Relaxed structures: Pm-3m ZrRh3(110) on C2/m ZnV2O6(001)

3 cells of ZrRh3(110) on 4 of ZnV2O6(001), with [1-11] along [010]; the film is strained by +2.9% and −4.1% in the plane and +1.1% along its normal. The learned potential PET-MAD placed the film on the substrate, for up to three pairs of terminations. DFT then relaxed up to 6 Å on each side of the interface, with the rest of the substrate held and the rest of the film rigid, and the same atoms of each slab alone.

The interface (96 O, 45 Rh, 32 V, 16 Zn and 15 Zr atoms), relaxed in r2SCAN+rVV10:
204
Lattice="-6.9909 0 0 0 -9.2096 0 0 0 51.2" pbc="T T F"
O -5.243 -5.767 6.758
O -1.747 -5.767 6.758
O -3.495 -1.162 6.758
O 0 -1.162 6.758
V -6.987 -5.542 7.394
V -3.491 -5.542 7.394
V -5.239 -0.937 7.394
V -1.743 -0.937 7.394
O -5.239 -8.588 7.885
O -1.744 -8.588 7.885
O -6.987 -3.983 7.885
O -3.492 -3.983 7.885
O -6.986 -6.465 8.784
O -3.491 -6.465 8.784
O -5.239 -1.86 8.784
O -1.743 -1.86 8.784
Zn -5.244 -7.542 9.528
Zn -1.748 -7.542 9.528
Zn -3.496 -2.937 9.528
Zn -0.001 -2.937 9.528
O -6.989 -8.747 10.204
O -3.494 -8.747 10.204
O -5.241 -4.143 10.204
O -1.746 -4.143 10.204
O -5.242 -6.601 11.236
O -1.746 -6.601 11.236
O -6.989 -1.996 11.236
O -3.494 -1.996 11.236
V -5.241 -4.961 11.641
V -1.745 -4.961 11.641
V -6.989 -0.356 11.641
V -3.493 -0.356 11.641
O -3.496 -4.724 12.17
O 0 -4.724 12.17
O -5.243 -0.119 12.17
O -1.748 -0.119 12.17
O -3.496 -7.915 12.93
O 0 -7.915 12.93
O -5.243 -3.311 12.93
O -1.748 -3.311 12.93
V -5.243 -7.66 13.445
V -1.748 -7.66 13.445
V -3.496 -3.055 13.445
V 0 -3.055 13.445
O -5.243 -6.014 13.837
O -1.748 -6.014 13.837
O -3.496 -1.409 13.837
O 0 -1.409 13.837
O -5.243 -8.483 14.9
O -1.748 -8.483 14.9
O -3.496 -3.878 14.9
O 0 -3.878 14.9
Zn -5.243 -5.056 15.547
Zn -1.748 -5.056 15.547
Zn -3.496 -0.451 15.547
Zn 0 -0.451 15.547
O -3.496 -6.233 16.194
O 0 -6.233 16.194
O -5.243 -1.629 16.194
O -1.748 -1.629 16.194
O -3.496 -8.702 17.257
O 0 -8.702 17.257
O -5.243 -4.098 17.257
O -1.748 -4.098 17.257
V -3.496 -7.056 17.65
V 0 -7.056 17.65
V -5.243 -2.451 17.65
V -1.748 -2.451 17.65
O -5.243 -6.801 18.164
O -1.748 -6.801 18.164
O -3.496 -2.196 18.164
O 0 -2.196 18.164
O -3.496 -5.387 18.924
O 0 -5.387 18.924
O -5.243 -0.783 18.924
O -1.748 -0.783 18.924
V -5.243 -5.132 19.439
V -1.748 -5.132 19.439
V -3.496 -0.527 19.439
V 0 -0.527 19.439
O -3.496 -8.091 19.831
O 0 -8.091 19.831
O -5.243 -3.486 19.831
O -1.748 -3.486 19.831
O -5.243 -5.955 20.894
O -1.748 -5.955 20.894
O -3.496 -1.35 20.894
O 0 -1.35 20.894
Zn -3.496 -7.133 21.541
Zn 0 -7.133 21.541
Zn -5.243 -2.528 21.541
Zn -1.748 -2.528 21.541
O -5.243 -8.31 22.189
O -1.748 -8.31 22.189
O -3.496 -3.705 22.189
O 0 -3.705 22.189
O -3.496 -6.174 23.252
O 0 -6.174 23.252
O -5.243 -1.57 23.252
O -1.748 -1.57 23.252
V -5.243 -9.133 23.644
V -1.748 -9.133 23.644
V -3.496 -4.528 23.644
V 0 -4.528 23.644
O -3.496 -8.878 24.158
O 0 -8.878 24.158
O -5.243 -4.273 24.158
O -1.748 -4.273 24.158
O -5.247 -7.452 24.892
O -3.484 -2.832 24.858
O -1.743 -7.519 25.011
O -0.001 -2.889 25.023
V -6.963 -7.192 25.429
V -1.77 -2.593 25.442
V -3.517 -7.267 25.457
V -5.207 -2.592 25.463
O -3.499 -5.624 25.786
O -0.025 -5.549 25.826
O -1.805 -0.943 25.806
O -5.219 -0.963 25.866
O -3.609 -8.095 26.931
O -6.874 -7.948 26.927
O -4.998 -3.383 26.9
O -1.885 -3.349 26.928
Zn -1.65 -9.011 27.361
Zn -3.677 -4.715 27.51
Zn -0.356 -4.717 27.528
Zn -5.283 -0.014 27.678
O -0.151 -1.036 27.997
O -5.334 -5.761 28.226
O -2.042 -5.567 28.272
O -4.314 -1.234 28.923
O -6.725 -3.607 28.977
O -1.953 -8.297 29.135
V -0.303 -2.086 29.29
V -2.04 -6.709 29.602
O -5.605 -8.101 29.78
V -5.575 -6.385 29.765
O -1.915 -2.342 30.039
O -3.706 -6.295 30.228
O -0.342 -6.149 30.177
V -3.717 -2.042 30.265
O -4.269 -3.683 30.558
O -6.566 -1.377 30.745
Zr -5.898 -8.76 31.811
Rh -1.141 -6.903 31.983
Zr -3.518 -5.227 32.015
Rh -5.878 -3.794 31.993
Zr -1.105 -2.187 32.138
Rh -3.452 -0.625 32.082
Rh -5.75 -6.152 33.187
Rh -1.099 -4.569 33.334
Rh -1.116 -9.084 33.401
Rh -3.431 -7.592 33.385
Rh -3.448 -2.97 33.438
Rh -5.717 -1.533 33.489
Rh -5.766 -8.368 34.698
Rh -3.458 -5.314 34.765
Zr -5.809 -3.856 34.788
Rh -1.116 -2.255 34.793
Zr -1.116 -6.822 34.856
Zr -3.432 -0.707 34.886
Rh -1.099 -9.151 36.201
Rh -3.462 -7.606 36.184
Rh -5.788 -6.099 36.193
Rh -1.141 -4.544 36.2
Rh -3.47 -3.035 36.208
Rh -5.795 -1.484 36.191
Zr -5.787 -8.388 37.584
Rh -1.126 -6.853 37.584
Zr -3.457 -5.318 37.584
Rh -5.787 -3.783 37.584
Zr -1.126 -2.248 37.584
Rh -3.457 -0.714 37.584
Rh -1.126 -9.156 38.985
Rh -3.457 -7.621 38.985
Rh -5.787 -6.086 38.985
Rh -1.126 -4.551 38.985
Rh -3.457 -3.016 38.985
Rh -5.787 -1.481 38.985
Rh -5.787 -8.389 40.366
Zr -1.127 -6.852 40.375
Rh -3.457 -5.319 40.366
Zr -5.788 -3.782 40.375
Rh -1.126 -2.249 40.366
Zr -3.457 -0.713 40.375
Rh -1.114 -9.157 41.758
Rh -3.47 -7.62 41.757
Rh -5.775 -6.088 41.758
Rh -1.14 -4.55 41.757
Rh -3.444 -3.018 41.758
Rh -5.8 -1.48 41.757
Zr -5.786 -8.389 43.182
Rh -1.126 -6.854 43.15
Zr -3.455 -5.319 43.182
Rh -5.787 -3.784 43.15
Zr -1.125 -2.249 43.182
Rh -3.456 -0.715 43.15
Rh -1.164 -9.153 44.424
Rh -3.413 -7.629 44.425
Rh -5.825 -6.083 44.424
Rh -1.083 -4.559 44.425
Rh -3.494 -3.014 44.424
Rh -5.744 -1.49 44.425

The strained slab of Pm-3m ZrRh3(110) alone (45 Rh and 15 Zr atoms), relaxed in r2SCAN+rVV10:
60
Lattice="-6.9909 0 0 0 -9.2096 0 0 0 25.6" pbc="T T F"
Rh -1.145 -6.841 6.626
Rh -5.806 -3.771 6.626
Rh -3.475 -0.701 6.626
Zr -5.805 -8.376 6.704
Zr -3.474 -5.306 6.704
Zr -1.144 -2.236 6.704
Rh -1.145 -9.125 7.883
Rh -3.476 -7.626 7.883
Rh -5.805 -6.055 7.883
Rh -1.146 -4.556 7.883
Rh -3.475 -2.985 7.883
Rh -5.806 -1.487 7.883
Rh -5.806 -8.376 9.3
Rh -3.475 -5.306 9.3
Rh -1.145 -2.236 9.3
Zr -1.145 -6.84 9.36
Zr -5.806 -3.771 9.36
Zr -3.475 -0.701 9.36
Rh -1.139 -9.151 10.75
Rh -3.481 -7.6 10.75
Rh -5.799 -6.081 10.75
Rh -1.151 -4.53 10.75
Rh -3.469 -3.012 10.75
Rh -5.811 -1.46 10.75
Zr -5.805 -8.376 12.132
Rh -1.144 -6.841 12.132
Zr -3.475 -5.306 12.132
Rh -5.805 -3.771 12.132
Zr -1.144 -2.236 12.132
Rh -3.475 -0.701 12.132
Rh -1.144 -9.143 13.533
Rh -3.475 -7.608 13.533
Rh -5.805 -6.073 13.533
Rh -1.144 -4.538 13.533
Rh -3.475 -3.003 13.533
Rh -5.805 -1.468 13.533
Rh -5.805 -8.377 14.914
Zr -1.145 -6.84 14.923
Rh -3.475 -5.307 14.914
Zr -5.806 -3.77 14.923
Rh -1.144 -2.237 14.914
Zr -3.475 -0.7 14.923
Rh -1.132 -9.145 16.306
Rh -3.488 -7.607 16.305
Rh -5.793 -6.075 16.306
Rh -1.158 -4.537 16.305
Rh -3.462 -3.005 16.306
Rh -5.818 -1.467 16.305
Zr -5.804 -8.376 17.73
Rh -1.144 -6.842 17.698
Zr -3.473 -5.306 17.73
Rh -5.805 -3.772 17.698
Zr -1.143 -2.236 17.73
Rh -3.474 -0.702 17.698
Rh -1.182 -9.141 18.972
Rh -3.431 -7.617 18.973
Rh -5.843 -6.071 18.972
Rh -1.101 -4.547 18.973
Rh -3.512 -3.001 18.972
Rh -5.762 -1.477 18.973

The interface (96 O, 45 Rh, 32 V, 16 Zn and 15 Zr atoms), relaxed in r2SCAN+rVV10:
204
Lattice="-6.9909 0 0 0 -9.2096 0 0 0 51.2" pbc="T T F"
O -5.243 -5.767 6.84
O -1.747 -5.767 6.84
O -3.495 -1.162 6.84
O 0 -1.162 6.84
V -6.987 -5.542 7.475
V -3.491 -5.542 7.475
V -5.239 -0.937 7.475
V -1.743 -0.937 7.475
O -5.239 -8.588 7.966
O -1.744 -8.588 7.966
O -6.987 -3.983 7.966
O -3.492 -3.983 7.966
O -6.986 -6.465 8.866
O -3.491 -6.465 8.866
O -5.239 -1.86 8.866
O -1.743 -1.86 8.866
Zn -5.244 -7.542 9.61
Zn -1.748 -7.542 9.61
Zn -3.496 -2.937 9.61
Zn -0.001 -2.937 9.61
O -6.989 -8.747 10.286
O -3.494 -8.747 10.286
O -5.241 -4.143 10.286
O -1.746 -4.143 10.286
O -5.242 -6.601 11.318
O -1.746 -6.601 11.318
O -6.989 -1.996 11.318
O -3.494 -1.996 11.318
V -5.241 -4.961 11.723
V -1.745 -4.961 11.723
V -6.989 -0.356 11.723
V -3.493 -0.356 11.723
O -3.496 -4.724 12.252
O 0 -4.724 12.252
O -5.243 -0.119 12.252
O -1.748 -0.119 12.252
O -3.496 -7.915 13.012
O 0 -7.915 13.012
O -5.243 -3.311 13.012
O -1.748 -3.311 13.012
V -5.243 -7.66 13.527
V -1.748 -7.66 13.527
V -3.496 -3.055 13.527
V 0 -3.055 13.527
O -5.243 -6.014 13.919
O -1.748 -6.014 13.919
O -3.496 -1.409 13.919
O 0 -1.409 13.919
O -5.243 -8.483 14.982
O -1.748 -8.483 14.982
O -3.496 -3.878 14.982
O 0 -3.878 14.982
Zn -5.243 -5.056 15.629
Zn -1.748 -5.056 15.629
Zn -3.496 -0.451 15.629
Zn 0 -0.451 15.629
O -3.496 -6.233 16.276
O 0 -6.233 16.276
O -5.243 -1.629 16.276
O -1.748 -1.629 16.276
O -3.496 -8.702 17.339
O 0 -8.702 17.339
O -5.243 -4.098 17.339
O -1.748 -4.098 17.339
V -3.496 -7.056 17.732
V 0 -7.056 17.732
V -5.243 -2.451 17.732
V -1.748 -2.451 17.732
O -5.243 -6.801 18.246
O -1.748 -6.801 18.246
O -3.496 -2.196 18.246
O 0 -2.196 18.246
O -3.496 -5.387 19.006
O 0 -5.387 19.006
O -5.243 -0.783 19.006
O -1.748 -0.783 19.006
V -5.243 -5.132 19.521
V -1.748 -5.132 19.521
V -3.496 -0.527 19.521
V 0 -0.527 19.521
O -3.496 -8.091 19.913
O 0 -8.091 19.913
O -5.243 -3.486 19.913
O -1.748 -3.486 19.913
O -5.243 -5.955 20.976
O -1.748 -5.955 20.976
O -3.496 -1.35 20.976
O 0 -1.35 20.976
Zn -3.496 -7.133 21.623
Zn 0 -7.133 21.623
Zn -5.243 -2.528 21.623
Zn -1.748 -2.528 21.623
O -5.243 -8.31 22.27
O -1.748 -8.31 22.27
O -3.496 -3.705 22.27
O 0 -3.705 22.27
O -3.496 -6.174 23.333
O 0 -6.174 23.333
O -5.243 -1.57 23.333
O -1.748 -1.57 23.333
V -5.243 -9.133 23.726
V -1.748 -9.133 23.726
V -3.496 -4.528 23.726
V 0 -4.528 23.726
O -3.496 -8.878 24.24
O 0 -8.878 24.24
O -5.243 -4.273 24.24
O -1.748 -4.273 24.24
O -5.252 -7.462 24.976
O -3.481 -2.853 25.014
O -0.009 -2.868 25.029
O -1.744 -7.526 25.081
V -6.979 -7.238 25.534
V -3.517 -7.239 25.549
V -5.239 -2.606 25.53
V -1.749 -2.613 25.554
O -3.491 -5.589 25.895
O -0.007 -5.594 25.896
O -5.244 -0.979 25.933
O -1.732 -0.984 26.009
O -6.892 -8.031 27.007
O -3.642 -8.013 27
O -5.208 -3.45 26.956
O -1.748 -3.431 27.002
Zn -0.115 -4.678 27.594
Zn -3.558 -4.639 27.602
Zn -1.379 -0.11 27.695
Zn -5.151 -0.015 27.718
O -5.262 -5.899 28.196
O -1.82 -5.722 28.251
O -3.612 -1.203 28.414
O -6.739 -1.099 28.446
O -1.896 -8.313 29.263
O -6.678 -3.779 29.266
O -3.59 -3.743 29.354
O -5.281 -8.257 29.621
V -1.896 -6.695 29.635
V -5.339 -6.58 29.707
V -6.767 -2.209 29.76
V -3.41 -2.137 29.758
O -0.125 -6.32 30.133
O -1.597 -2.017 30.067
O -3.587 -6.306 30.283
O -5.1 -1.893 30.676
Rh -5.491 -8.267 31.88
Rh -3.241 -5.148 31.908
Rh -5.505 -3.676 31.928
Rh -3.19 -0.566 31.921
Rh -0.743 -6.76 31.98
Rh -1.01 -2.053 31.987
Zr -5.526 -1.357 33.114
Rh -0.896 -9 33.215
Zr -3.226 -7.444 33.244
Rh -5.514 -5.936 33.193
Zr -0.867 -4.419 33.238
Rh -3.224 -2.906 33.24
Rh -5.539 -8.277 34.602
Rh -0.894 -6.718 34.643
Rh -3.19 -5.178 34.636
Rh -5.554 -3.639 34.62
Rh -0.852 -2.109 34.63
Rh -3.217 -0.578 34.634
Zr -0.869 -9.021 36.018
Rh -3.222 -7.489 36.009
Zr -5.538 -5.955 36.005
Rh -0.873 -4.411 36.002
Zr -3.211 -2.876 36.022
Rh -5.528 -1.345 35.995
Rh -5.539 -8.25 37.407
Rh -0.878 -6.715 37.407
Rh -3.208 -5.18 37.407
Rh -5.539 -3.645 37.407
Rh -0.878 -2.111 37.407
Rh -3.208 -0.576 37.407
Rh -0.878 -9.018 38.809
Zr -3.208 -7.483 38.809
Rh -5.539 -5.948 38.809
Zr -0.878 -4.413 38.809
Rh -3.208 -2.878 38.809
Zr -5.539 -1.343 38.809
Rh -5.539 -8.256 40.198
Rh -0.878 -6.711 40.197
Rh -3.209 -5.186 40.198
Rh -5.539 -3.641 40.197
Rh -0.879 -2.116 40.198
Rh -3.208 -0.571 40.197
Zr -0.881 -9.017 41.59
Rh -3.21 -7.484 41.619
Zr -5.542 -5.947 41.59
Rh -0.88 -4.415 41.619
Zr -3.211 -2.877 41.59
Rh -5.54 -1.345 41.619
Rh -5.536 -8.246 43.034
Rh -0.884 -6.721 43.033
Rh -3.206 -5.176 43.034
Rh -5.545 -3.651 43.033
Rh -0.876 -2.107 43.034
Rh -3.214 -0.581 43.033
Zr -3.208 -7.485 44.228
Zr -0.877 -4.415 44.228
Zr -5.538 -1.346 44.228
Rh -0.879 -9.02 44.311
Rh -5.54 -5.95 44.311
Rh -3.21 -2.88 44.311

The strained slab of Pm-3m ZrRh3(110) alone (45 Rh and 15 Zr atoms), relaxed in r2SCAN+rVV10:
60
Lattice="-6.9909 0 0 0 -9.2096 0 0 0 25.6" pbc="T T F"
Rh -5.524 -8.234 6.625
Rh -0.859 -6.685 6.625
Rh -3.193 -5.164 6.625
Rh -5.52 -3.615 6.625
Rh -0.863 -2.095 6.625
Rh -3.19 -0.546 6.625
Rh -0.862 -8.995 7.853
Zr -3.192 -7.46 7.889
Rh -5.522 -5.925 7.853
Zr -0.862 -4.39 7.889
Rh -3.192 -2.855 7.853
Zr -5.522 -1.32 7.889
Rh -5.512 -8.226 9.291
Rh -0.871 -6.693 9.291
Rh -3.182 -5.156 9.291
Rh -5.532 -3.623 9.291
Rh -0.852 -2.087 9.291
Rh -3.202 -0.553 9.291
Zr -0.861 -8.995 10.671
Rh -3.192 -7.46 10.67
Zr -5.522 -5.925 10.671
Rh -0.861 -4.39 10.67
Zr -3.192 -2.855 10.671
Rh -5.522 -1.32 10.67
Rh -5.522 -8.227 12.068
Rh -0.861 -6.692 12.068
Rh -3.192 -5.157 12.068
Rh -5.522 -3.622 12.068
Rh -0.861 -2.087 12.068
Rh -3.192 -0.552 12.068
Rh -0.861 -8.995 13.47
Zr -3.192 -7.46 13.47
Rh -5.522 -5.925 13.47
Zr -0.861 -4.39 13.47
Rh -3.192 -2.855 13.47
Zr -5.522 -1.32 13.47
Rh -5.523 -8.233 14.859
Rh -0.861 -6.688 14.858
Rh -3.192 -5.163 14.859
Rh -5.522 -3.618 14.858
Rh -0.862 -2.093 14.859
Rh -3.192 -0.548 14.858
Zr -0.864 -8.994 16.251
Rh -3.193 -7.461 16.28
Zr -5.525 -5.924 16.251
Rh -0.863 -4.391 16.28
Zr -3.195 -2.854 16.251
Rh -5.524 -1.321 16.28
Rh -5.52 -8.223 17.695
Rh -0.867 -6.698 17.694
Rh -3.189 -5.153 17.695
Rh -5.528 -3.628 17.694
Rh -0.859 -2.083 17.695
Rh -3.198 -0.558 17.694
Zr -3.191 -7.462 18.889
Zr -0.861 -4.392 18.889
Zr -5.521 -1.323 18.889
Rh -0.863 -8.997 18.972
Rh -5.523 -5.927 18.972
Rh -3.193 -2.857 18.972
